Relaxed structures from a DFT study of the reaction O-H* + SiMe3Cl + NH3 → O-SiMe3* + NH3·HCl (first ligand exchange) on α-cristobalite SiO2(101) with 4.9 single silanols per nm²

They can include metastable forms and reference structures, such as a clean host or a free molecule. Learned potentials proposed many of the starting structures, and made any amorphous part.

A slab (C3ClH28NO64Si33), relaxed in r2SCAN+rVV10 with the first 40 atoms held:
130
Lattice="12.8567 0 0 -2.0524 12.6918 0 0 0 27.5" pbc="T T F"
H 7.08 2.814 6
H 3.353 5.987 6
H -0.375 9.16 6
H 8.755 12.333 6
H 1.73 0.184 6.474
H 10.859 3.357 6.474
H 7.132 6.53 6.474
H 3.405 9.703 6.474
O 5.86 1.102 7.332
O 2.133 4.275 7.332
O 11.262 7.448 7.332
O 7.535 10.621 7.332
Si 6.589 2.542 7.355
Si 2.862 5.715 7.355
Si -0.866 8.888 7.355
Si 8.264 12.061 7.355
Si 2.254 0.295 7.843
O 9.267 0.518 7.773
Si 11.383 3.467 7.843
O 5.539 3.691 7.773
Si 7.656 6.64 7.843
O 1.812 6.864 7.773
Si 3.929 9.813 7.843
O 10.941 10.037 7.773
O 0 2.816 7.898
O 9.129 5.989 7.898
O 5.402 9.162 7.898
O 1.675 12.335 7.898
Si 5.232 0.017 8.345
O 2.383 1.84 8.29
Si 1.505 3.19 8.345
O 11.512 5.013 8.29
Si 10.634 6.363 8.345
O 7.785 8.186 8.29
Si 6.907 9.536 8.345
O 4.058 11.358 8.29
O 7.806 2.577 8.414
O 4.078 5.75 8.414
O 0.351 8.923 8.414
O 9.481 12.096 8.414
Si 10.776 11.238 8.849
Si 9.107 1.721 8.851
O 10.408 2.677 8.864
Si 5.377 4.892 8.857
O 6.681 5.846 8.864
Si 1.649 8.068 8.857
O 2.957 9.016 8.864
O -0.775 12.189 8.865
O 5.276 0.628 9.836
O 1.529 3.821 9.829
O 10.665 7.002 9.823
O 6.937 10.163 9.828
O 10.528 10.667 10.338
O 8.921 1.156 10.351
O 5.181 4.339 10.365
O 1.444 7.533 10.37
O 0.087 2.132 11.233
O 9.194 5.323 11.21
O 5.479 8.489 11.243
O 1.743 11.647 11.227
Si 4.602 0.359 11.276
Si 0.87 3.551 11.272
Si 9.985 6.736 11.254
Si 6.261 9.911 11.264
O 3.591 1.583 11.585
O -0.155 4.751 11.617
O 8.961 7.937 11.59
O 5.248 11.118 11.596
Si 9.389 1.364 11.887
Si 5.639 4.521 11.91
Si 1.898 7.721 11.915
Si 11.041 10.846 11.861
O -0.35 10.21 12.019
O 10.859 0.751 12.136
O 7.123 3.935 12.143
O 3.377 7.115 12.139
O 9.503 2.928 12.279
O 5.732 6.083 12.328
O -1.69 12.403 12.277
O 5.747 0.362 12.421
Si 12.411 1.104 12.376
O 2.029 3.554 12.4
Si 8.672 4.306 12.368
O 11.137 6.74 12.39
Si 4.921 7.476 12.384
O 1.997 9.264 12.38
O 7.415 9.917 12.4
Si 1.164 10.661 12.389
Si 8.737 9.053 12.74
O 8.33 0.585 12.822
Si 3.349 2.68 12.751
O 4.604 3.702 12.844
Si -0.397 5.88 12.754
O 0.867 6.883 12.842
O 10.005 10.055 12.829
Si 5.046 12.232 12.763
O -0.221 1.798 13.835
O 8.902 5.029 13.815
O 5.116 8.204 13.841
O 1.28 11.435 13.792
O 3.028 1.907 14.146
H 3.287 0.974 14.185
H 0.668 1.706 14.207
H 9.801 4.964 14.168
O -0.746 5.158 14.173
H 8.706 7.393 14.241
H 6.009 8.153 14.207
O 8.431 8.315 14.162
H 4.982 10.517 14.151
O 4.912 11.478 14.196
H -0.401 4.267 14.307
H 11.459 8.575 14.442
H 1.772 10.97 14.578
H 0.242 8.927 14.972
H 10.43 11.548 15.081
C -0.749 8.629 15.32
H -0.705 11.864 15.313
H 2.969 9.404 15.481
H -0.669 7.628 15.751
N 2.573 10.296 15.755
C -1.62 11.55 15.818
H 3.346 10.915 15.968
Si -1.431 9.851 16.541
H 9.07 9.183 16.566
H 2.025 10.15 16.598
H -1.869 12.281 16.589
C 9.852 9.256 17.326
H 9.983 8.27 17.778
H 9.516 9.944 18.103
Cl -0.011 9.996 18.088

A slab (C3ClH28NO64Si33), relaxed in r2SCAN+rVV10 with the first 40 atoms held:
130
Lattice="12.8567 0 0 -2.0524 12.6918 0 0 0 27.5" pbc="T T F"
H 7.08 2.814 6
H 3.353 5.987 6
H -0.375 9.16 6
H 8.755 12.333 6
H 1.73 0.184 6.474
H 10.859 3.357 6.474
H 7.132 6.53 6.474
H 3.405 9.703 6.474
O 5.86 1.102 7.332
O 2.133 4.275 7.332
O 11.262 7.448 7.332
O 7.535 10.621 7.332
Si 6.589 2.542 7.355
Si 2.862 5.715 7.355
Si -0.866 8.888 7.355
Si 8.264 12.061 7.355
Si 2.254 0.295 7.843
O 9.267 0.518 7.773
Si 11.383 3.467 7.843
O 5.539 3.691 7.773
Si 7.656 6.64 7.843
O 1.812 6.864 7.773
Si 3.929 9.813 7.843
O 10.941 10.037 7.773
O 0 2.816 7.898
O 9.129 5.989 7.898
O 5.402 9.162 7.898
O 1.675 12.335 7.898
Si 5.232 0.017 8.345
O 2.383 1.84 8.29
Si 1.505 3.19 8.345
O 11.512 5.013 8.29
Si 10.634 6.363 8.345
O 7.785 8.186 8.29
Si 6.907 9.536 8.345
O 4.058 11.358 8.29
O 7.806 2.577 8.414
O 4.078 5.75 8.414
O 0.351 8.923 8.414
O 9.481 12.096 8.414
Si 9.109 1.724 8.844
Si 10.777 11.238 8.849
O 10.408 2.68 8.863
Si 5.377 4.891 8.855
O 6.679 5.847 8.864
Si 1.647 8.065 8.854
O 2.956 9.015 8.865
O -0.774 12.19 8.865
O 5.284 0.627 9.837
O 1.541 3.83 9.824
O 10.669 7.013 9.819
O 6.904 10.146 9.844
O 8.94 1.152 10.343
O 10.537 10.669 10.34
O 5.189 4.312 10.353
O 1.425 7.505 10.353
O 0.128 2.122 11.222
O 9.184 5.347 11.195
O 1.775 11.626 11.221
Si 4.611 0.347 11.276
Si 0.892 3.55 11.269
Si 9.993 6.748 11.251
O 5.491 8.506 11.343
Si 6.273 9.923 11.311
O 3.59 1.56 11.593
O -0.15 4.732 11.62
O 8.98 7.954 11.601
O 5.281 11.144 11.674
Si 9.441 1.392 11.861
Si 5.663 4.496 11.893
Si 1.91 7.678 11.888
Si 11.077 10.842 11.855
O -0.318 10.195 11.995
O 10.899 0.756 12.12
O 7.149 3.905 12.12
O 3.381 7.042 12.07
O 9.563 2.958 12.231
Si 8.69 4.311 12.344
O 5.758 6.058 12.291
O 2.029 9.223 12.337
O -1.647 12.399 12.27
O 5.752 0.364 12.429
Si 12.454 1.099 12.367
O 2.054 3.558 12.394
O 11.147 6.729 12.384
Si 4.906 7.426 12.406
O 7.458 9.944 12.417
Si 1.201 10.621 12.373
Si 3.365 2.672 12.748
O 8.378 0.647 12.816
O 4.636 3.674 12.836
Si -0.39 5.866 12.752
O 0.88 6.859 12.835
Si 8.774 9.069 12.755
O 10.045 10.065 12.837
Si 5.082 12.305 12.788
O -0.185 1.792 13.828
O 8.912 5.016 13.801
O 1.337 11.354 13.794
O 4.974 8.03 13.916
H 9.815 4.97 14.146
H 3.327 0.998 14.225
H 0.705 1.708 14.197
O 3.03 1.916 14.151
O -0.748 5.148 14.172
H 8.701 7.404 14.25
O 8.496 8.345 14.188
H -0.398 4.261 14.31
H 5.848 8.228 14.268
O 4.973 11.686 14.292
H -1.372 8.512 14.459
H 1.876 10.831 14.525
H 5.782 11.765 14.801
H 0.292 8.891 14.888
H 3.182 9.234 15.113
H 10.466 11.504 15.097
H -0.656 11.821 15.211
C -0.675 8.593 15.297
N 2.758 10.056 15.532
H -0.563 7.605 15.748
H 3.519 10.689 15.748
C -1.539 11.522 15.781
H 2.29 9.789 16.391
Si -1.298 9.838 16.525
H -1.734 12.27 16.551
H 9.219 9.134 16.662
C 10.026 9.247 17.391
H 10.188 8.28 17.871
Cl 0.197 10.022 17.991
H 9.704 9.955 18.157

A slab (C3ClH28NO64Si33), relaxed in r2SCAN+rVV10 with the first 40 atoms held:
130
Lattice="12.8567 0 0 -2.0524 12.6918 0 0 0 27.5" pbc="T T F"
H 7.08 2.814 6
H 3.353 5.987 6
H -0.375 9.16 6
H 8.755 12.333 6
H 1.73 0.184 6.474
H 10.859 3.357 6.474
H 7.132 6.53 6.474
H 3.405 9.703 6.474
O 5.86 1.102 7.332
O 2.133 4.275 7.332
O 11.262 7.448 7.332
O 7.535 10.621 7.332
Si 6.589 2.542 7.355
Si 2.862 5.715 7.355
Si -0.866 8.888 7.355
Si 8.264 12.061 7.355
Si 2.254 0.295 7.843
O 9.267 0.518 7.773
Si 11.383 3.467 7.843
O 5.539 3.691 7.773
Si 7.656 6.64 7.843
O 1.812 6.864 7.773
Si 3.929 9.813 7.843
O 10.941 10.037 7.773
O 0 2.816 7.898
O 9.129 5.989 7.898
O 5.402 9.162 7.898
O 1.675 12.335 7.898
Si 5.232 0.017 8.345
O 2.383 1.84 8.29
Si 1.505 3.19 8.345
O 11.512 5.013 8.29
Si 10.634 6.363 8.345
O 7.785 8.186 8.29
Si 6.907 9.536 8.345
O 4.058 11.358 8.29
O 7.806 2.577 8.414
O 4.078 5.75 8.414
O 0.351 8.923 8.414
O 9.481 12.096 8.414
Si 9.106 1.719 8.851
O 10.405 2.678 8.862
Si 5.379 4.89 8.85
O 6.679 5.85 8.863
Si 1.651 8.064 8.853
O 2.952 9.02 8.863
Si 10.783 11.239 8.853
O -0.776 12.198 8.863
O 5.237 0.679 9.812
O 1.524 3.841 9.82
O 10.633 7.009 9.826
O 6.902 10.174 9.827
O 8.931 1.132 10.345
O 5.204 4.289 10.339
O 1.46 7.479 10.347
O 10.618 10.666 10.357
O 0.025 2.221 11.237
O 1.728 11.731 11.25
Si 4.563 0.458 11.255
Si 0.835 3.624 11.256
O 9.146 5.405 11.277
Si 9.959 6.805 11.273
O 5.435 8.583 11.314
Si 6.223 9.997 11.279
O 3.542 1.671 11.576
O -0.171 4.848 11.572
O 8.966 8.032 11.616
O 5.231 11.227 11.591
Si 9.385 1.377 11.88
Si 5.655 4.543 11.874
Si 1.928 7.713 11.882
Si 11.086 10.918 11.889
O 10.853 0.775 12.174
O 9.511 2.957 12.198
O 7.118 3.933 12.184
O 5.78 6.119 12.178
O 3.389 7.089 12.152
O 2.053 9.284 12.215
O -0.309 10.314 12.192
O -1.666 12.491 12.227
O 5.724 0.508 12.371
Si 12.402 1.166 12.377
O 1.983 3.638 12.397
Si 8.668 4.319 12.386
O 11.122 6.815 12.399
Si 4.934 7.478 12.395
O 7.409 10.031 12.387
Si 1.252 10.673 12.392
Si 3.318 2.785 12.733
Si -0.406 5.954 12.733
Si 8.733 9.18 12.735
O 8.319 0.633 12.835
O 4.583 3.789 12.824
O 0.86 6.953 12.836
O 10.012 10.159 12.838
Si 4.983 12.33 12.768
O -0.196 1.838 13.841
O 8.929 4.927 13.878
O 5.156 8.034 13.904
O 1.543 11.317 13.856
H 9.86 4.964 14.144
O -0.766 5.21 14.14
H 2.47 11.301 14.145
H 0.717 1.797 14.158
O 2.976 2.066 14.155
H 6.077 8.17 14.157
O 8.373 8.509 14.185
O 4.613 11.654 14.172
H -0.354 4.355 14.312
H 3.453 1.261 14.378
H 8.853 7.716 14.443
H 6.778 2.877 14.68
H 5.292 11.18 14.775
H 9.94 2.369 14.894
H 9.549 0.673 15.154
H 6.366 1.228 15.176
C 6.629 2.221 15.542
H 7.135 10.096 15.536
C 9.686 1.631 15.659
N 6.257 10.485 15.864
H 5.787 2.61 16.119
H 10.54 1.545 16.334
H 5.735 9.729 16.293
Si 8.162 2.147 16.586
H 6.459 11.163 16.593
H 8.579 4.551 16.785
C 8.44 3.739 17.504
Cl 7.837 0.651 18.028
H 9.325 3.687 18.139
H 7.583 3.987 18.132

A slab (C3ClH28NO64Si33), relaxed in r2SCAN+rVV10 with the first 40 atoms held:
130
Lattice="12.8567 0 0 -2.0524 12.6918 0 0 0 27.5" pbc="T T F"
H 7.08 2.814 6
H 3.353 5.987 6
H -0.375 9.16 6
H 8.755 12.333 6
H 1.73 0.184 6.474
H 10.859 3.357 6.474
H 7.132 6.53 6.474
H 3.405 9.703 6.474
O 5.86 1.102 7.332
O 2.133 4.275 7.332
O 11.262 7.448 7.332
O 7.535 10.621 7.332
Si 6.589 2.542 7.355
Si 2.862 5.715 7.355
Si -0.866 8.888 7.355
Si 8.264 12.061 7.355
Si 2.254 0.294 7.843
O 9.266 0.518 7.774
Si 11.383 3.467 7.843
O 5.539 3.691 7.774
Si 7.656 6.64 7.843
O 1.812 6.864 7.774
Si 3.929 9.813 7.843
O 10.942 10.037 7.774
O 0 2.816 7.898
O 9.129 5.989 7.898
O 5.402 9.162 7.898
O 1.675 12.335 7.898
Si 5.232 0.017 8.345
O 2.383 1.84 8.29
Si 1.505 3.19 8.345
O 11.512 5.013 8.29
Si 10.634 6.363 8.345
O 7.785 8.186 8.29
Si 6.907 9.536 8.345
O 4.058 11.358 8.29
O 7.806 2.577 8.414
O 4.078 5.75 8.414
O 0.351 8.923 8.414
O 9.48 12.096 8.414
Si 9.107 1.721 8.851
O 10.408 2.676 8.863
Si 5.377 4.891 8.853
O 6.679 5.848 8.864
Si 1.649 8.065 8.852
O 2.954 9.017 8.866
Si 10.779 11.239 8.851
O -0.774 12.192 8.865
O 5.259 0.639 9.831
O 1.538 3.833 9.823
O 10.669 7.011 9.819
O 6.904 10.16 9.836
O 1.437 7.496 10.35
O 10.567 10.668 10.347
O 8.928 1.158 10.353
O 5.188 4.313 10.351
O 0.113 2.138 11.224
O 9.192 5.342 11.202
Si 4.602 0.388 11.281
Si 0.877 3.565 11.264
Si 9.989 6.75 11.252
O 5.462 8.53 11.311
Si 6.257 9.943 11.298
O 1.755 11.668 11.262
O 3.583 1.601 11.603
O -0.162 4.754 11.603
O 8.974 7.956 11.592
O 5.266 11.164 11.652
Si 9.418 1.381 11.881
Si 5.666 4.518 11.886
Si 1.915 7.674 11.885
Si 11.071 10.857 11.873
O 10.886 0.759 12.118
O 7.143 3.917 12.124
O 3.385 7.047 12.098
O -0.318 10.227 12.07
O 9.542 2.949 12.255
O 5.775 6.085 12.26
O 2.038 9.228 12.31
O -1.659 12.417 12.276
O 5.758 0.417 12.408
Si 12.435 1.115 12.369
O 2.034 3.589 12.394
Si 8.686 4.312 12.354
O 11.144 6.746 12.386
Si 4.917 7.446 12.388
O 7.439 9.937 12.404
Si 1.218 10.624 12.386
Si -0.396 5.877 12.747
Si 8.757 9.071 12.747
O 8.368 0.623 12.838
Si 3.355 2.722 12.75
O 4.623 3.724 12.835
O 0.876 6.871 12.833
O 10.027 10.072 12.832
Si 5.059 12.303 12.798
O -0.204 1.819 13.825
O 8.903 5.032 13.805
O 1.428 11.31 13.837
O 5.028 8.06 13.895
H 0.681 1.727 14.203
O 3.012 1.997 14.168
H 9.799 4.974 14.164
O -0.743 5.15 14.164
H 8.673 7.392 14.223
H 5.912 8.289 14.207
O 8.482 8.337 14.175
H 3.426 1.143 14.337
H -0.411 4.253 14.287
O 4.933 11.667 14.276
H 11.321 8.451 14.52
H 1.994 10.814 14.493
H 4.118 11.193 14.491
H 0.146 8.913 14.724
H 3.518 9.082 15.101
H 10.399 11.54 15.086
H -0.716 11.857 15.112
C -0.752 8.609 15.264
N 2.983 9.819 15.558
C -1.571 11.564 15.724
H -0.549 7.655 15.755
H 2.191 9.388 16.027
H 3.563 10.19 16.304
Si -1.285 9.898 16.49
H -1.729 12.323 16.494
H 9.256 9.183 16.813
C 10.109 9.33 17.481
Cl 0.328 10.119 17.82
H 10.314 8.384 17.985
H 9.829 10.065 18.237

A slab (C3H24O64Si33), relaxed in r2SCAN+rVV10 with the first 40 atoms held:
124
Lattice="12.8567 0 0 -2.0524 12.6918 0 0 0 27.5" pbc="T T F"
H 7.08 2.814 6
H 3.353 5.987 6
H -0.375 9.16 6
H 8.755 12.333 6
H 1.73 0.184 6.474
H 10.859 3.357 6.474
H 7.132 6.53 6.474
H 3.405 9.703 6.474
O 5.86 1.102 7.332
O 2.133 4.275 7.332
O 11.262 7.448 7.332
O 7.535 10.621 7.332
Si 6.589 2.542 7.355
Si 2.862 5.715 7.355
Si -0.866 8.888 7.355
Si 8.264 12.061 7.355
Si 2.254 0.295 7.843
O 9.267 0.518 7.773
Si 11.383 3.467 7.843
O 5.539 3.691 7.773
Si 7.656 6.64 7.843
O 1.812 6.864 7.773
Si 3.929 9.813 7.843
O 10.941 10.037 7.773
O 0 2.816 7.898
O 9.129 5.989 7.898
O 5.402 9.162 7.898
O 1.675 12.335 7.898
Si 5.232 0.017 8.345
O 2.383 1.84 8.29
Si 1.505 3.19 8.345
O 11.512 5.013 8.29
Si 10.634 6.363 8.345
O 7.785 8.186 8.29
Si 6.907 9.536 8.345
O 4.058 11.358 8.29
O 7.806 2.577 8.414
O 4.078 5.75 8.414
O 0.351 8.923 8.414
O 9.481 12.096 8.414
Si 10.775 11.238 8.848
Si 9.108 1.72 8.852
O 10.408 2.678 8.862
Si 5.379 4.893 8.854
O 6.681 5.848 8.863
Si 1.649 8.066 8.853
O 2.953 9.019 8.865
O -0.773 12.187 8.866
O 5.251 0.617 9.845
O 1.531 3.831 9.824
O 10.67 7.011 9.819
O 6.924 10.176 9.825
O 10.521 10.663 10.334
O 8.943 1.151 10.354
O 5.195 4.328 10.358
O 1.449 7.498 10.354
O 0.142 2.115 11.239
O 9.216 5.332 11.21
O 5.477 8.517 11.249
Si 4.622 0.385 11.311
Si 0.88 3.556 11.268
Si 9.999 6.748 11.255
Si 6.268 9.932 11.274
O 1.764 11.672 11.334
O 3.615 1.609 11.634
O -0.17 4.733 11.616
O 8.974 7.944 11.598
O 5.26 11.141 11.627
Si 9.43 1.368 11.885
Si 5.682 4.539 11.891
Si 1.928 7.677 11.891
Si 11.052 10.825 11.851
O -0.34 10.168 11.971
O 10.901 0.754 12.134
O 7.156 3.929 12.127
O 3.407 7.074 12.104
O 9.547 2.936 12.257
O 5.792 6.104 12.277
O 2.022 9.229 12.331
O -1.651 12.378 12.272
O 5.786 0.406 12.432
Si 12.457 1.086 12.378
O 2.047 3.602 12.387
Si 8.703 4.306 12.361
O 11.16 6.754 12.382
Si 4.943 7.473 12.374
O 7.439 9.933 12.389
Si 1.162 10.599 12.388
Si -0.39 5.874 12.745
O 8.374 0.606 12.832
Si 3.372 2.751 12.755
O 4.639 3.751 12.844
O 0.895 6.852 12.829
Si 8.747 9.059 12.751
O 10.027 10.048 12.835
Si 5.082 12.264 12.789
O -0.156 1.766 13.841
O 8.926 5.013 13.815
O 5.097 8.163 13.843
O 1.226 11.246 13.861
H 0.761 1.76 14.153
O 3.008 2.058 14.186
H 9.827 4.962 14.165
O -0.751 5.176 14.173
H 5.992 8.204 14.205
O 8.417 8.332 14.168
O 4.965 11.577 14.247
H 8.721 7.423 14.279
H 4.714 10.648 14.285
H 3.481 1.252 14.416
H -0.372 4.308 14.35
H 0.112 8.448 14.733
H -1.243 9.574 14.876
C -0.29 9.277 15.32
Si 0.918 10.689 15.408
H 2.974 9.329 15.555
H -0.709 12.499 15.841
C 2.531 10.137 16.146
H 3.248 10.959 16.195
H -0.495 8.897 16.324
C 0.188 12.125 16.341
H 2.942 0.264 16.453
H 2.386 9.757 17.16
H -0.105 11.816 17.347

A slab (C3H24O64Si33), relaxed in r2SCAN+rVV10 with the first 40 atoms held:
124
Lattice="12.8567 0 0 -2.0524 12.6918 0 0 0 27.5" pbc="T T F"
H 7.08 2.814 6
H 3.353 5.987 6
H -0.375 9.16 6
H 8.755 12.333 6
H 1.73 0.184 6.474
H 10.859 3.357 6.474
H 7.132 6.53 6.474
H 3.405 9.703 6.474
O 5.86 1.102 7.332
O 2.133 4.275 7.332
O 11.262 7.448 7.332
O 7.535 10.621 7.332
Si 6.589 2.542 7.355
Si 2.862 5.715 7.355
Si -0.866 8.888 7.355
Si 8.264 12.061 7.355
Si 2.254 0.295 7.843
O 9.267 0.518 7.773
Si 11.383 3.467 7.843
O 5.539 3.691 7.773
Si 7.656 6.64 7.843
O 1.812 6.864 7.773
Si 3.929 9.813 7.843
O 10.941 10.037 7.773
O 0 2.816 7.898
O 9.129 5.989 7.898
O 5.402 9.162 7.898
O 1.675 12.335 7.898
Si 5.232 0.017 8.345
O 2.383 1.84 8.29
Si 1.505 3.19 8.345
O 11.512 5.013 8.29
Si 10.634 6.363 8.345
O 7.785 8.186 8.29
Si 6.907 9.536 8.345
O 4.058 11.358 8.29
O 7.806 2.577 8.414
O 4.078 5.75 8.414
O 0.351 8.923 8.414
O 9.481 12.096 8.414
Si 10.774 11.237 8.849
Si 9.106 1.72 8.851
O 10.409 2.675 8.863
Si 5.38 4.894 8.852
O 6.681 5.849 8.863
Si 1.649 8.065 8.853
O 2.953 9.02 8.865
O -0.773 12.186 8.867
O 5.251 0.612 9.847
O 1.536 3.819 9.83
O 10.676 7.013 9.818
O 6.929 10.18 9.823
O 10.518 10.667 10.337
O 8.92 1.155 10.352
O 5.202 4.328 10.354
O 1.451 7.491 10.351
O 0.14 2.102 11.241
O 9.238 5.318 11.206
O 5.483 8.517 11.238
Si 4.624 0.382 11.316
Si 0.886 3.54 11.276
Si 10.011 6.74 11.255
Si 6.275 9.931 11.272
O 1.765 11.671 11.341
O 3.626 1.613 11.641
O -0.161 4.72 11.624
O 8.978 7.929 11.6
O 5.266 11.137 11.629
Si 9.421 1.36 11.879
Si 5.695 4.545 11.883
Si 1.936 7.672 11.886
Si 11.049 10.818 11.855
O -0.34 10.163 11.967
O 10.891 0.731 12.09
O 7.166 3.93 12.121
O 3.418 7.073 12.097
O 9.552 2.924 12.265
O 5.809 6.11 12.266
O 2.026 9.225 12.317
O -1.661 12.369 12.291
O 5.789 0.399 12.437
Si 12.438 1.073 12.369
O 2.046 3.575 12.405
Si 8.715 4.299 12.359
O 11.175 6.75 12.38
Si 4.953 7.475 12.366
O 7.447 9.926 12.386
Si 1.162 10.591 12.389
Si -0.378 5.867 12.748
O 8.374 0.6 12.838
Si 3.39 2.753 12.766
O 4.647 3.767 12.835
O 0.91 6.84 12.825
Si 8.75 9.045 12.753
O 10.034 10.029 12.841
Si 5.083 12.255 12.794
O -0.225 1.763 13.834
O 8.935 5.016 13.81
O 5.113 8.166 13.834
O 1.221 11.223 13.866
H 0.641 1.642 14.243
O 3.084 2.073 14.214
H 9.835 4.967 14.161
O -0.742 5.172 14.177
H 6.012 8.204 14.188
O 8.414 8.313 14.166
O 4.963 11.563 14.25
H -0.375 4.297 14.345
H 8.69 7.394 14.261
H 4.717 10.633 14.28
H 3.664 1.353 14.477
H -0.884 9.039 14.653
H 0.69 8.333 15.036
H -1.422 12.029 15.248
C -0.037 9.087 15.343
Si 0.711 10.789 15.396
H 1.9 0.361 15.942
C -0.562 12.04 15.923
H 2.921 10.057 16.221
H -0.404 8.806 16.333
H 2.728 11.797 16.425
C 2.208 10.839 16.495
H -0.931 11.818 16.927
H 1.932 10.682 17.541

A slab (C3H24O64Si33), relaxed in r2SCAN+rVV10 with the first 40 atoms held:
124
Lattice="12.8567 0 0 -2.0524 12.6918 0 0 0 27.5" pbc="T T F"
H 7.08 2.814 6
H 3.353 5.987 6
H -0.375 9.16 6
H 8.755 12.333 6
H 1.73 0.184 6.474
H 10.859 3.357 6.474
H 7.132 6.53 6.474
H 3.405 9.703 6.474
O 5.86 1.102 7.332
O 2.133 4.275 7.332
O 11.262 7.448 7.332
O 7.535 10.621 7.332
Si 6.589 2.542 7.355
Si 2.862 5.715 7.355
Si -0.866 8.888 7.355
Si 8.264 12.061 7.355
Si 2.254 0.295 7.843
O 9.267 0.518 7.773
Si 11.383 3.467 7.843
O 5.539 3.691 7.773
Si 7.656 6.64 7.843
O 1.812 6.864 7.773
Si 3.929 9.813 7.843
O 10.941 10.037 7.773
O 0 2.816 7.898
O 9.129 5.989 7.898
O 5.402 9.162 7.898
O 1.675 12.335 7.898
Si 5.232 0.017 8.345
O 2.383 1.84 8.29
Si 1.505 3.19 8.345
O 11.512 5.013 8.29
Si 10.634 6.363 8.345
O 7.785 8.186 8.29
Si 6.907 9.536 8.345
O 4.058 11.358 8.29
O 7.806 2.577 8.414
O 4.078 5.75 8.414
O 0.351 8.923 8.414
O 9.481 12.096 8.414
Si 9.107 1.722 8.849
O 10.408 2.677 8.863
Si 5.377 4.89 8.852
O 6.679 5.848 8.863
Si 1.65 8.064 8.854
O 2.952 9.02 8.864
Si 10.78 11.238 8.854
O -0.774 12.194 8.864
O 5.253 0.66 9.821
O 1.526 3.832 9.823
O 10.661 7.012 9.819
O 6.894 10.166 9.833
O 5.189 4.295 10.342
O 8.929 1.157 10.352
O 1.456 7.493 10.354
O 10.588 10.676 10.359
O 0.053 2.184 11.24
O 9.149 5.388 11.219
O 1.727 11.696 11.233
Si 4.567 0.421 11.255
Si 0.846 3.598 11.261
Si 9.966 6.787 11.25
O 5.431 8.56 11.315
Si 6.234 9.966 11.292
O 3.545 1.632 11.572
O -0.17 4.811 11.584
O 8.968 8.014 11.567
O 5.248 11.202 11.624
Si 9.389 1.408 11.883
Si 5.648 4.528 11.878
Si 1.915 7.702 11.895
Si 11.05 10.892 11.897
O 10.847 0.783 12.173
O 9.522 2.98 12.23
O 7.122 3.928 12.15
O 5.76 6.1 12.212
O 3.378 7.084 12.157
O -0.335 10.287 12.153
O 2.033 9.271 12.264
O -1.693 12.459 12.273
O 5.713 0.447 12.393
Si 12.399 1.152 12.389
O 2 3.612 12.395
Si 8.663 4.34 12.362
O 11.115 6.782 12.389
Si 4.924 7.468 12.409
O 7.416 9.983 12.397
Si 1.216 10.655 12.373
Si 3.325 2.743 12.732
Si -0.415 5.923 12.738
Si 8.731 9.109 12.738
O 8.312 0.67 12.835
O 4.593 3.743 12.825
O 0.847 6.929 12.835
O 9.999 10.109 12.846
Si 5.013 12.328 12.768
O -0.217 1.845 13.847
O 8.899 5.029 13.823
O 1.459 11.347 13.834
O 5.125 8.045 13.91
O 2.991 1.994 14.142
O -0.765 5.182 14.147
O 8.397 8.348 14.139
H 3.321 1.094 14.246
H 0.692 1.808 14.176
H 9.809 4.996 14.152
H 8.701 7.437 14.235
H 6.037 8.186 14.197
H 2.353 11.246 14.187
O 4.771 11.645 14.2
H -0.41 4.297 14.283
H 7.714 12.062 14.944
H 7.447 10.378 15.41
H 7.583 1.52 15.744
C 7.228 11.414 15.678
Si 5.4 11.741 15.745
H 4.617 9.465 16.264
C 7.104 0.766 16.374
H 6.031 0.976 16.384
H 7.691 11.608 16.649
C 4.496 10.448 16.723
H 3.425 10.661 16.774
H 7.476 0.902 17.393
H 4.868 10.393 17.749
